Relaxed structures from a DFT study of a vacancy of Ba paired with a vacancy of O at the 180° domain wall on (100) in tetragonal BaTiO3

They can include metastable forms and reference structures, such as a clean host or a free molecule. Learned potentials proposed many of the starting structures, and made any amorphous part.

The defect with the wall at one place (Ba35O107Ti36), relaxed in r2SCAN+rVV10:
178
Lattice="8.3186 0 0 0 7.8106 0 -0.0004 0 35.1627" pbc="T T T"
O 2.06 1.969 0.003
O 6.219 1.969 0.004
O 2.059 5.874 0.003
O 6.219 5.874 0.004
Ti 1.928 1.969 1.934
Ti 6.088 1.969 1.932
Ti 1.928 5.875 1.935
Ti 6.088 5.875 1.934
O 2.11 0.017 1.957
O 6.27 0.017 1.958
O 0.098 1.969 1.956
O 4.258 1.969 1.956
O 2.11 3.922 1.958
O 6.27 3.922 1.958
O 0.098 5.875 1.956
O 4.258 5.875 1.956
Ba 4.085 0.017 3.901
Ba 8.245 0.017 3.901
O 2.109 1.97 3.919
O 6.268 1.97 3.921
Ba 4.085 3.923 3.901
Ba 8.245 3.923 3.901
O 2.109 5.875 3.919
O 6.268 5.875 3.92
Ti 1.929 1.971 5.847
Ti 6.089 1.971 5.845
Ti 1.929 5.876 5.85
Ti 6.089 5.876 5.848
O 2.111 0.018 5.874
O 6.271 0.018 5.876
O 0.104 1.971 5.867
O 4.264 1.971 5.867
O 2.111 3.923 5.874
O 6.271 3.923 5.876
O 0.104 5.876 5.867
O 4.264 5.876 5.867
Ba 4.09 0.018 7.815
Ba 8.251 0.018 7.816
O 2.114 1.971 7.833
O 6.274 1.971 7.835
Ba 4.09 3.925 7.815
Ba 8.251 3.925 7.816
O 2.114 5.877 7.831
O 6.274 5.877 7.833
O 2.123 0.02 9.791
O 6.282 0.02 9.794
O 0.109 1.972 9.779
Ti 1.939 1.972 9.76
O 4.269 1.972 9.779
Ti 6.099 1.972 9.757
O 2.122 3.924 9.791
O 6.282 3.924 9.794
O 0.108 5.877 9.779
Ti 1.94 5.877 9.766
O 4.269 5.877 9.777
Ti 6.099 5.877 9.762
Ba 4.152 0.018 11.73
Ba 8.314 0.019 11.732
Ba 4.152 3.927 11.731
Ba 8.313 3.927 11.732
O 2.072 5.878 11.745
O 2.071 1.973 11.75
O 6.231 1.972 11.754
O 6.226 5.878 11.75
O 2.021 0.023 13.7
O 6.177 0.022 13.708
Ti 2.205 1.974 13.679
O 4.036 1.974 13.701
Ti 6.356 1.974 13.675
O 8.189 1.974 13.708
O 2.021 3.923 13.701
O 6.177 3.924 13.708
Ti 2.203 5.88 13.69
O 4.034 5.879 13.706
Ti 6.355 5.879 13.683
O 8.187 5.879 13.697
Ba 0.044 0.02 15.638
Ba 4.199 0.026 15.649
Ba 0.045 3.931 15.636
O 2.01 5.878 15.648
O 2.038 1.972 15.673
O 6.172 1.973 15.678
Ba 4.2 3.926 15.652
O 6.184 5.877 15.667
O 2.017 0.022 17.609
O 6.179 0.024 17.622
Ti 2.188 1.981 17.605
Ti 6.375 1.98 17.59
O 8.195 1.975 17.59
O 2.022 3.922 17.608
O 6.176 3.921 17.627
Ti 2.183 5.889 17.606
O 4.029 5.884 17.597
Ti 6.354 5.889 17.604
O 8.19 5.886 17.615
O 4.019 1.977 17.675
Ba 0.023 3.963 19.523
Ba 4.181 4.009 19.537
O 2.007 5.873 19.528
Ba 4.187 7.778 19.527
Ba 0.035 0.011 19.553
O 1.922 1.963 19.603
O 6.312 1.958 19.62
O 6.183 5.874 19.571
O 2.06 0.057 21.456
O 6.218 0.051 21.477
Ti 2.282 1.984 21.537
O 4.144 2.014 21.478
Ti 6.002 1.999 21.529
O 1.933 3.846 21.477
O 6.331 3.852 21.498
O 3.965 5.863 21.497
O 8.248 5.888 21.48
Ti 2.127 5.96 21.562
Ti 6.462 5.979 21.561
O 2.015 1.975 23.367
O 6.215 1.977 23.391
O 2.049 5.83 23.43
O 6.146 5.836 23.424
Ba 0.041 3.953 23.477
Ba 4.178 3.992 23.522
Ba 4.188 7.783 23.512
Ti 6.447 1.94 25.346
O 3.978 1.968 25.336
O 2.057 0.008 25.414
O 6.155 0.01 25.407
Ti 2.146 1.96 25.367
O 8.229 1.984 25.395
O 2 3.902 25.375
O 6.211 3.91 25.364
Ti 2.131 5.932 25.376
O 3.981 5.875 25.395
Ti 6.437 5.921 25.358
O 8.229 5.851 25.399
Ba 0.049 0.02 27.306
Ba 4.203 0.02 27.316
O 2.017 1.965 27.337
O 6.193 1.963 27.322
Ba 0.04 3.92 27.344
Ba 4.209 3.921 27.289
O 6.198 5.87 27.327
O 1.997 5.864 27.352
O 2.023 0.015 29.294
O 6.175 0.014 29.29
Ti 2.206 1.97 29.27
O 4.029 1.97 29.28
Ti 6.358 1.967 29.259
O 8.181 1.964 29.287
O 2.021 3.917 29.3
O 6.177 3.919 29.287
Ti 2.203 5.873 29.268
O 4.029 5.87 29.276
Ti 6.358 5.875 29.262
O 8.18 5.877 29.294
Ba 0.039 0.015 31.23
Ba 4.199 0.015 31.231
O 2.018 1.966 31.249
O 6.174 1.968 31.248
Ba 0.038 3.92 31.233
Ba 4.2 3.921 31.229
O 6.172 5.872 31.249
O 2.018 5.873 31.251
O 2.007 0.016 33.21
O 6.166 0.016 33.209
Ti 2.191 1.968 33.179
O 4.021 1.968 33.195
Ti 6.349 1.968 33.175
O 8.179 1.968 33.194
O 2.007 3.92 33.209
O 6.166 3.921 33.209
Ti 2.191 5.874 33.178
O 4.021 5.873 33.196
Ti 6.348 5.873 33.176
O 8.179 5.873 33.194
Ba 4.135 0.016 35.148
Ba 8.294 0.016 35.147
Ba 4.135 3.922 35.148
Ba 8.294 3.922 35.147

The defect with the wall at one place (Ba35O107Ti36), relaxed in r2SCAN+rVV10:
178
Lattice="8.3186 0 0 0 7.8106 0 -0.0004 0 35.1627" pbc="T T T"
Ba 4.138 0.018 0.007
Ba 8.295 0.018 0.009
O 2.06 1.971 0.03
O 6.22 1.972 0.027
Ba 4.138 3.926 0.007
Ba 8.296 3.926 0.008
O 2.065 5.877 0.027
O 6.219 5.877 0.022
O 2.114 0.021 1.985
O 6.269 0.022 1.977
O 0.102 1.973 1.985
Ti 1.934 1.974 1.95
O 4.255 1.973 1.977
Ti 6.086 1.973 1.956
O 2.113 3.923 1.984
O 6.27 3.922 1.977
O 0.104 5.878 1.973
Ti 1.935 5.879 1.96
O 4.256 5.878 1.983
Ti 6.088 5.879 1.966
Ba 4.091 0.025 3.926
Ba 8.246 0.019 3.914
O 6.253 1.971 3.95
Ba 4.091 3.925 3.928
Ba 8.246 3.93 3.913
O 2.106 5.876 3.944
O 6.28 5.877 3.925
O 2.118 1.972 3.955
O 2.111 0.022 5.899
O 6.273 0.021 5.886
O 0.095 1.974 5.867
Ti 1.915 1.979 5.866
Ti 6.102 1.98 5.881
O 2.114 3.919 5.904
O 6.269 3.921 5.885
O 0.101 5.885 5.891
Ti 1.937 5.888 5.88
O 4.261 5.883 5.873
Ti 6.108 5.887 5.882
O 4.272 1.975 5.952
Ba 8.255 0.01 7.83
Ba 4.11 4.008 7.814
Ba 8.267 3.962 7.799
O 2.108 5.873 7.848
O 6.283 5.872 7.805
Ba 4.104 7.777 7.803
O 1.978 1.958 7.897
O 6.368 1.961 7.88
O 6.23 0.055 9.732
O 2.073 0.05 9.753
Ti 2.289 1.997 9.806
O 4.147 2.012 9.754
Ti 6.008 1.983 9.813
O 6.357 3.844 9.753
O 1.96 3.852 9.774
O 0.042 5.887 9.756
O 4.326 5.861 9.774
Ti 1.829 5.977 9.838
Ti 6.163 5.96 9.839
O 6.275 1.973 11.643
O 2.075 1.976 11.668
O 2.144 5.836 11.7
O 6.241 5.828 11.707
Ba 4.112 3.99 11.799
Ba 8.25 3.951 11.754
Ba 4.102 7.782 11.789
Ti 1.843 1.936 13.622
O 4.313 1.967 13.613
Ti 6.144 1.958 13.644
O 2.079 3.911 13.641
Ti 1.853 5.917 13.635
O 2.135 0.01 13.684
O 6.233 0.006 13.69
O 0.061 1.982 13.672
O 6.29 3.9 13.652
O 0.062 5.85 13.676
O 4.309 5.874 13.672
Ti 6.159 5.929 13.653
Ba 4.087 0.019 15.592
Ba 8.241 0.017 15.582
O 2.097 1.962 15.599
O 6.273 1.963 15.613
Ba 4.081 3.919 15.565
Ba 8.25 3.918 15.62
O 2.093 5.869 15.603
O 6.293 5.862 15.629
Ti 1.932 1.966 17.535
Ti 6.084 1.968 17.547
Ti 1.932 5.874 17.539
Ti 6.087 5.872 17.545
O 2.116 0.013 17.566
O 6.267 0.013 17.571
O 0.109 1.962 17.564
O 4.261 1.969 17.557
O 2.113 3.917 17.564
O 6.269 3.915 17.576
O 0.11 5.875 17.57
O 4.262 5.869 17.553
Ba 4.091 0.013 19.508
Ba 8.252 0.014 19.506
O 2.116 1.966 19.524
O 6.271 1.964 19.525
Ba 4.09 3.92 19.505
Ba 8.252 3.919 19.509
O 2.118 5.871 19.525
O 6.272 5.872 19.528
O 2.124 0.014 21.485
O 6.283 0.014 21.486
O 0.111 1.967 21.471
Ti 1.941 1.967 21.451
O 4.269 1.967 21.471
Ti 6.099 1.967 21.455
O 2.124 3.919 21.485
O 6.283 3.919 21.485
O 0.111 5.872 21.471
Ti 1.942 5.872 21.453
O 4.269 5.872 21.472
Ti 6.099 5.872 21.455
Ba 4.155 0.015 23.424
Ba 8.314 0.015 23.423
O 2.071 1.967 23.443
O 6.231 1.968 23.442
Ba 4.155 3.921 23.424
Ba 8.314 3.92 23.424
O 2.071 5.873 23.442
O 6.231 5.872 23.442
O 2.021 0.016 25.398
O 6.18 0.016 25.397
Ti 2.202 1.968 25.371
O 4.033 1.968 25.395
Ti 6.362 1.968 25.373
O 8.192 1.968 25.395
O 2.021 3.921 25.397
O 6.18 3.921 25.397
Ti 2.202 5.874 25.373
O 4.033 5.873 25.395
Ti 6.362 5.874 25.375
O 8.193 5.874 25.395
Ba 0.045 0.016 27.34
Ba 4.205 0.016 27.34
Ba 0.045 3.922 27.34
Ba 4.205 3.922 27.34
O 2.022 1.969 27.36
O 6.182 1.969 27.358
O 2.022 5.874 27.359
O 6.181 5.874 27.358
O 2.02 0.017 29.315
O 6.179 0.017 29.314
Ti 2.201 1.97 29.284
O 4.026 1.97 29.306
Ti 6.361 1.97 29.287
O 8.186 1.97 29.307
O 2.02 3.922 29.315
O 6.179 3.922 29.314
Ti 2.201 5.875 29.287
O 4.026 5.875 29.306
Ti 6.361 5.875 29.289
O 8.186 5.875 29.306
Ba 0.039 0.017 31.255
Ba 4.2 0.017 31.254
O 2.017 1.97 31.274
O 6.176 1.97 31.272
Ba 0.039 3.924 31.255
Ba 4.2 3.924 31.254
O 2.016 5.876 31.273
O 6.176 5.876 31.271
O 2.008 0.019 33.233
O 6.168 0.019 33.231
Ti 2.191 1.971 33.196
O 4.021 1.971 33.219
Ti 6.351 1.971 33.199
O 8.181 1.971 33.218
O 2.008 3.923 33.233
O 6.168 3.923 33.23
Ti 2.191 5.877 33.201
O 4.022 5.876 33.216
Ti 6.351 5.876 33.205
O 8.182 5.876 33.218

The defect with the wall at one place (Ba35O107Ti36), relaxed in r2SCAN+rVV10:
178
Lattice="8.3186 0 0 0 7.8106 0 -0.0004 0 35.1627" pbc="T T T"
O 2.058 1.969 0.01
O 6.217 1.969 0.011
O 2.058 5.874 0.01
O 6.217 5.874 0.011
Ti 1.926 1.97 1.941
Ti 6.086 1.97 1.938
Ti 1.926 5.875 1.944
Ti 6.087 5.875 1.942
O 2.108 0.017 1.964
O 6.268 0.017 1.966
O 0.096 1.97 1.963
O 4.256 1.97 1.963
O 2.108 3.922 1.964
O 6.268 3.922 1.966
O 0.096 5.875 1.963
O 4.256 5.875 1.963
Ba 4.083 0.017 3.908
Ba 8.244 0.017 3.908
O 2.107 1.97 3.927
O 6.266 1.97 3.929
Ba 4.083 3.924 3.908
Ba 8.244 3.924 3.908
O 2.107 5.875 3.925
O 6.267 5.875 3.928
O 2.109 0.019 5.881
O 6.269 0.019 5.884
O 0.102 1.971 5.875
Ti 1.927 1.971 5.853
O 4.262 1.971 5.876
Ti 6.087 1.971 5.85
O 2.109 3.923 5.881
O 6.269 3.923 5.884
O 0.102 5.876 5.875
Ti 1.927 5.876 5.859
O 4.263 5.876 5.873
Ti 6.087 5.876 5.856
Ba 4.088 0.017 7.821
Ba 8.249 0.018 7.823
O 2.111 1.971 7.842
O 6.272 1.971 7.845
Ba 4.088 3.926 7.822
Ba 8.249 3.925 7.823
O 2.115 5.877 7.835
O 6.269 5.877 7.842
O 2.121 0.021 9.796
O 6.279 0.021 9.803
O 0.109 1.973 9.793
Ti 1.941 1.974 9.767
O 4.266 1.973 9.785
Ti 6.095 1.974 9.761
O 2.121 3.922 9.797
O 6.279 3.923 9.803
O 0.105 5.878 9.779
Ti 1.938 5.879 9.776
O 4.266 5.878 9.79
Ti 6.096 5.879 9.772
Ba 4.147 0.024 11.739
Ba 8.311 0.019 11.731
Ba 4.148 3.926 11.741
Ba 8.311 3.931 11.729
O 2.061 5.877 11.741
O 2.083 1.971 11.765
O 6.219 1.972 11.769
O 6.233 5.876 11.757
O 2.016 0.021 13.7
O 6.178 0.022 13.712
Ti 2.187 1.98 13.697
Ti 6.373 1.979 13.683
O 8.2 1.974 13.687
O 2.021 3.921 13.699
O 6.175 3.919 13.717
Ti 2.182 5.887 13.699
O 4.035 5.883 13.693
Ti 6.351 5.888 13.698
O 8.194 5.885 13.711
O 4.023 1.976 13.771
Ba 0.038 0.011 15.646
Ba 0.026 3.962 15.616
Ba 4.183 4.008 15.631
O 2.013 5.872 15.623
Ba 4.189 7.777 15.62
O 1.927 1.961 15.698
O 6.317 1.958 15.714
O 6.187 5.874 15.665
O 2.064 0.055 17.55
O 6.222 0.05 17.571
Ti 2.286 1.984 17.631
O 4.147 2.012 17.572
Ti 6.005 1.998 17.623
O 1.936 3.844 17.571
O 6.334 3.852 17.591
O 3.969 5.862 17.592
O 8.252 5.887 17.574
Ti 2.131 5.961 17.656
Ti 6.466 5.978 17.656
O 2.019 1.974 19.461
O 6.22 1.976 19.485
O 2.053 5.829 19.525
O 6.15 5.836 19.517
Ba 0.044 3.952 19.572
Ba 4.182 3.991 19.616
Ba 4.192 7.782 19.606
Ti 6.451 1.937 21.44
O 3.982 1.967 21.43
O 2.062 0.007 21.508
O 6.159 0.01 21.501
Ti 2.15 1.959 21.462
O 8.233 1.983 21.489
O 2.004 3.901 21.47
O 6.215 3.911 21.458
Ti 2.135 5.93 21.471
O 3.985 5.874 21.49
Ti 6.441 5.918 21.454
O 8.233 5.85 21.494
Ba 0.053 0.018 23.4
Ba 4.207 0.019 23.41
O 2.021 1.964 23.431
O 6.197 1.963 23.416
Ba 0.045 3.919 23.438
Ba 4.213 3.92 23.383
O 2.001 5.863 23.446
O 6.202 5.87 23.421
O 2.027 0.013 25.388
O 6.179 0.013 25.383
Ti 2.21 1.969 25.365
O 4.034 1.969 25.375
Ti 6.362 1.966 25.353
O 8.186 1.963 25.382
O 2.026 3.915 25.394
O 6.182 3.918 25.381
Ti 2.208 5.873 25.362
O 4.033 5.869 25.371
Ti 6.362 5.874 25.357
O 8.185 5.875 25.388
Ba 0.044 0.014 27.323
Ba 4.204 0.014 27.325
O 2.022 1.964 27.343
O 6.178 1.967 27.342
Ba 0.043 3.919 27.327
Ba 4.205 3.92 27.323
O 2.022 5.872 27.345
O 6.175 5.871 27.342
O 2.018 0.014 29.3
O 6.177 0.015 29.299
Ti 2.2 1.967 29.273
O 4.025 1.967 29.291
Ti 6.358 1.967 29.269
O 8.183 1.967 29.29
O 2.018 3.919 29.299
O 6.177 3.92 29.299
Ti 2.2 5.873 29.272
O 4.025 5.872 29.292
Ti 6.358 5.872 29.271
O 8.183 5.872 29.29
Ba 0.037 0.015 31.238
Ba 4.197 0.015 31.239
Ba 0.037 3.92 31.238
Ba 4.197 3.921 31.239
O 2.014 1.968 31.256
O 6.173 1.968 31.257
O 2.014 5.872 31.256
O 6.174 5.873 31.257
O 2.005 0.016 33.215
O 6.164 0.016 33.217
Ti 2.188 1.968 33.185
O 4.019 1.968 33.202
Ti 6.348 1.968 33.182
O 8.178 1.968 33.202
O 2.005 3.921 33.216
O 6.164 3.921 33.216
Ti 2.188 5.873 33.185
O 4.019 5.873 33.202
Ti 6.348 5.873 33.184
O 8.178 5.874 33.202
Ba 4.133 0.016 35.155
Ba 8.293 0.016 35.155
Ba 4.133 3.922 35.155
Ba 8.293 3.922 35.155

The defect with the wall at one place (Ba35O107Ti36), relaxed in r2SCAN+rVV10:
178
Lattice="8.3186 0 0 0 7.8106 0 -0.0004 0 35.1627" pbc="T T T"
O 2.058 1.969 0.01
O 6.217 1.969 0.011
O 2.058 5.874 0.009
O 6.217 5.874 0.011
Ti 1.926 1.97 1.943
Ti 6.086 1.97 1.938
Ti 1.926 5.875 1.945
Ti 6.087 5.875 1.943
O 2.108 0.017 1.964
O 6.268 0.017 1.966
O 0.095 1.97 1.964
O 4.256 1.97 1.963
O 2.108 3.922 1.964
O 6.268 3.922 1.966
O 0.096 5.875 1.963
O 4.256 5.875 1.963
Ba 4.082 0.017 3.908
Ba 8.243 0.017 3.909
O 2.106 1.97 3.926
O 6.265 1.97 3.929
Ba 4.082 3.924 3.908
Ba 8.243 3.924 3.909
O 2.106 5.875 3.925
O 6.266 5.876 3.928
Ti 6.086 1.971 5.849
O 2.107 0.019 5.88
O 6.268 0.019 5.885
O 0.1 1.971 5.875
Ti 1.925 1.971 5.856
O 4.261 1.971 5.876
O 2.107 3.923 5.88
O 6.268 3.923 5.885
O 0.101 5.877 5.875
Ti 1.926 5.876 5.861
O 4.261 5.876 5.873
Ti 6.086 5.876 5.858
Ba 4.085 0.018 7.821
Ba 8.247 0.018 7.823
O 2.11 1.971 7.84
O 6.271 1.972 7.846
Ba 4.085 3.926 7.822
Ba 8.247 3.926 7.823
O 2.115 5.877 7.834
O 6.269 5.877 7.841
O 2.113 0.021 9.792
O 6.27 0.023 9.8
O 0.105 1.973 9.794
Ti 1.933 1.974 9.77
O 4.265 1.973 9.787
Ti 6.089 1.974 9.759
O 2.112 3.923 9.792
O 6.271 3.922 9.8
O 0.105 5.878 9.782
Ti 1.932 5.879 9.777
O 4.264 5.878 9.791
Ti 6.09 5.879 9.774
Ba 4.092 0.025 11.737
Ba 8.252 0.02 11.728
Ba 4.093 3.926 11.739
Ba 8.252 3.931 11.726
O 2.107 5.875 11.739
O 6.279 5.878 11.749
O 2.127 1.972 11.756
O 6.261 1.971 11.774
O 2.114 0.022 13.694
O 6.283 0.021 13.718
O 0.099 1.975 13.679
Ti 1.922 1.982 13.689
Ti 6.118 1.98 13.683
O 2.117 3.92 13.699
O 6.277 3.923 13.715
O 0.085 5.885 13.697
Ti 1.931 5.889 13.694
O 4.267 5.883 13.682
Ti 6.114 5.888 13.693
O 4.289 1.976 13.768
Ba 8.305 0.01 15.645
Ba 4.119 4.012 15.625
Ba 8.291 3.965 15.615
O 2.057 5.873 15.617
Ba 4.131 7.774 15.614
O 1.993 1.956 15.685
O 6.387 1.961 15.721
O 6.227 5.872 15.659
O 2.047 0.056 17.549
O 6.204 0.046 17.565
Ti 2.285 1.985 17.632
O 4.148 2.013 17.566
Ti 6.004 2 17.614
O 1.919 3.837 17.562
O 6.317 3.859 17.593
O 3.962 5.863 17.595
O 8.25 5.888 17.573
Ti 2.12 5.966 17.661
Ti 6.458 5.976 17.655
O 2.03 1.975 19.462
O 6.23 1.975 19.477
O 2.051 5.825 19.524
O 6.151 5.838 19.519
Ba 0.044 3.951 19.571
Ba 4.185 3.991 19.614
Ba 4.196 7.783 19.605
Ti 6.454 1.937 21.435
O 3.987 1.967 21.431
O 2.064 0.006 21.507
O 6.161 0.011 21.5
Ti 2.154 1.96 21.464
O 8.236 1.982 21.488
O 2.006 3.9 21.47
O 6.217 3.91 21.456
O 8.234 5.85 21.493
Ti 2.137 5.931 21.473
O 3.986 5.874 21.488
Ti 6.443 5.918 21.453
Ba 0.055 0.019 23.399
Ba 4.21 0.019 23.41
O 2.024 1.963 23.431
O 6.201 1.962 23.415
Ba 0.046 3.918 23.437
Ba 4.216 3.919 23.383
O 2.003 5.862 23.445
O 6.203 5.869 23.42
O 2.029 0.013 25.387
O 6.181 0.013 25.383
Ti 2.212 1.969 25.365
O 4.036 1.969 25.374
Ti 6.364 1.966 25.351
O 8.188 1.962 25.381
O 2.027 3.915 25.393
O 6.184 3.918 25.38
Ti 2.21 5.872 25.363
O 4.034 5.869 25.37
Ti 6.364 5.874 25.357
O 8.187 5.875 25.387
Ba 0.045 0.014 27.323
Ba 4.206 0.014 27.325
O 2.024 1.964 27.342
O 6.179 1.966 27.341
Ba 0.044 3.919 27.326
Ba 4.207 3.92 27.323
O 2.023 5.872 27.344
O 6.177 5.871 27.342
O 2.019 0.014 29.299
O 6.178 0.014 29.299
Ti 2.202 1.967 29.274
O 4.026 1.967 29.291
Ti 6.359 1.967 29.268
O 8.184 1.967 29.29
O 2.019 3.919 29.298
O 6.178 3.919 29.299
Ti 2.201 5.872 29.273
O 4.026 5.872 29.292
Ti 6.359 5.872 29.271
O 8.184 5.872 29.29
Ba 0.038 0.015 31.238
Ba 4.198 0.015 31.24
Ba 0.038 3.92 31.238
Ba 4.198 3.92 31.239
O 2.015 1.967 31.255
O 6.174 1.967 31.257
O 2.014 5.872 31.256
O 6.175 5.873 31.256
O 2.006 0.016 33.215
O 6.165 0.016 33.217
Ti 2.189 1.968 33.186
O 4.019 1.968 33.202
Ti 6.348 1.968 33.182
O 8.179 1.968 33.202
O 2.006 3.921 33.215
O 6.165 3.921 33.217
Ti 2.189 5.873 33.186
O 4.019 5.873 33.202
Ti 6.348 5.873 33.185
O 8.179 5.873 33.202
Ba 4.133 0.016 35.156
Ba 8.293 0.016 35.155
Ba 4.133 3.922 35.156
Ba 8.293 3.922 35.155

The defect with the wall at one place (Ba35O107Ti36), relaxed in r2SCAN+rVV10:
178
Lattice="8.3186 0 0 0 7.8106 0 -0.0004 0 35.1627" pbc="T T T"
O 2.056 1.969 0.01
O 6.216 1.969 0.011
O 2.057 5.874 0.009
O 6.216 5.874 0.011
Ti 1.925 1.97 1.943
Ti 6.085 1.97 1.94
Ti 1.926 5.875 1.946
Ti 6.085 5.875 1.944
O 2.107 0.017 1.965
O 6.266 0.017 1.966
O 0.095 1.97 1.964
O 4.254 1.97 1.964
O 2.107 3.922 1.964
O 6.267 3.922 1.966
O 0.095 5.875 1.964
O 4.254 5.875 1.964
Ba 4.082 0.017 3.909
Ba 8.241 0.017 3.91
O 2.105 1.97 3.927
O 6.264 1.97 3.929
Ba 4.082 3.924 3.909
Ba 8.241 3.924 3.91
O 2.106 5.876 3.926
O 6.266 5.875 3.927
O 2.107 0.019 5.882
O 6.267 0.019 5.883
O 0.1 1.971 5.876
Ti 1.925 1.971 5.856
O 4.26 1.971 5.876
Ti 6.085 1.971 5.853
O 2.107 3.923 5.882
O 6.267 3.923 5.883
O 0.101 5.876 5.876
Ti 1.926 5.876 5.861
O 4.26 5.876 5.874
Ti 6.085 5.877 5.86
Ba 4.085 0.018 7.823
Ba 8.246 0.018 7.824
O 2.109 1.971 7.842
O 6.269 1.972 7.844
Ba 4.085 3.926 7.823
Ba 8.246 3.926 7.824
O 2.114 5.877 7.837
O 6.269 5.877 7.839
O 2.113 0.022 9.796
O 6.269 0.022 9.796
O 0.105 1.973 9.794
Ti 1.932 1.973 9.769
O 4.261 1.973 9.787
Ti 6.086 1.973 9.764
O 2.112 3.923 9.795
O 6.27 3.922 9.797
O 0.107 5.878 9.783
Ti 1.933 5.878 9.778
O 4.263 5.878 9.792
Ti 6.088 5.878 9.776
Ba 4.091 0.025 11.738
Ba 8.251 0.019 11.728
Ba 4.09 3.924 11.741
Ba 8.251 3.93 11.727
O 2.111 5.876 11.748
O 6.285 5.878 11.742
O 2.12 1.973 11.761
O 6.257 1.972 11.767
O 2.113 0.024 13.701
O 6.278 0.022 13.706
O 0.093 1.975 13.679
Ti 1.915 1.979 13.687
Ti 6.107 1.979 13.686
O 2.115 3.919 13.708
O 6.273 3.922 13.704
O 0.101 5.886 13.702
Ti 1.938 5.888 13.699
O 4.268 5.883 13.685
Ti 6.113 5.886 13.691
O 4.277 1.976 13.763
Ba 8.261 0.012 15.645
Ba 4.107 4.008 15.625
Ba 8.273 3.962 15.615
O 2.112 5.876 15.642
O 6.288 5.871 15.629
Ba 4.105 7.779 15.614
O 1.976 1.955 15.697
O 6.365 1.962 15.706
O 2.093 0.045 17.551
O 6.248 0.057 17.564
Ti 2.291 1.999 17.629
O 4.152 2.014 17.569
Ti 6.009 1.989 17.621
O 6.375 3.839 17.589
O 1.975 3.856 17.564
O 0.042 5.887 17.567
O 4.341 5.861 17.581
Ti 6.177 5.961 17.642
Ti 1.835 5.983 17.658
O 2.009 1.976 19.455
O 6.212 1.974 19.484
O 2.113 5.827 19.496
O 6.203 5.833 19.538
Ba 0.013 3.955 19.57
Ba 4.169 3.994 19.616
Ba 4.156 7.779 19.605
Ti 6.444 1.941 21.439
O 3.971 1.969 21.426
Ti 6.448 5.929 21.449
O 2.056 0.006 21.499
O 6.153 0.009 21.504
Ti 2.14 1.953 21.462
O 8.228 1.983 21.488
O 1.998 3.908 21.46
O 6.213 3.905 21.463
Ti 2.136 5.918 21.479
O 3.985 5.874 21.493
O 8.244 5.852 21.495
Ba 0.052 0.018 23.4
Ba 4.206 0.018 23.411
O 2.016 1.966 23.426
O 6.193 1.96 23.418
Ba 0.041 3.919 23.437
Ba 4.215 3.917 23.384
O 2.005 5.864 23.439
O 6.204 5.869 23.427
O 2.026 0.014 25.384
O 6.178 0.013 25.386
Ti 2.208 1.967 25.366
O 4.031 1.969 25.374
Ti 6.361 1.965 25.353
O 8.185 1.962 25.381
O 2.024 3.917 25.39
O 6.181 3.917 25.383
Ti 2.207 5.871 25.367
O 4.031 5.869 25.371
Ti 6.363 5.873 25.354
O 8.187 5.875 25.388
Ba 0.042 0.014 27.323
Ba 4.204 0.013 27.326
O 2.021 1.965 27.34
O 6.177 1.966 27.343
Ba 0.041 3.919 27.327
Ba 4.205 3.919 27.323
O 2.022 5.872 27.342
O 6.175 5.871 27.345
O 2.017 0.014 29.298
O 6.176 0.014 29.3
Ti 2.199 1.967 29.275
O 4.023 1.967 29.291
Ti 6.358 1.967 29.27
O 8.183 1.967 29.29
O 2.017 3.919 29.297
O 6.176 3.919 29.3
Ti 2.199 5.872 29.275
O 4.023 5.872 29.292
Ti 6.357 5.872 29.27
O 8.183 5.872 29.29
Ba 0.036 0.015 31.239
Ba 4.197 0.015 31.24
Ba 0.036 3.921 31.239
Ba 4.197 3.921 31.24
O 2.014 1.968 31.255
O 6.173 1.967 31.257
O 2.013 5.872 31.255
O 6.173 5.873 31.258
O 2.004 0.015 33.215
O 6.164 0.016 33.217
Ti 2.187 1.969 33.187
O 4.017 1.968 33.203
Ti 6.347 1.968 33.184
O 8.178 1.968 33.202
O 2.004 3.92 33.215
O 6.164 3.921 33.217
Ti 2.187 5.874 33.188
O 4.017 5.873 33.202
Ti 6.347 5.874 33.185
O 8.178 5.873 33.202
Ba 4.133 0.016 35.156
Ba 8.292 0.016 35.156
Ba 4.133 3.922 35.156
Ba 8.292 3.922 35.156
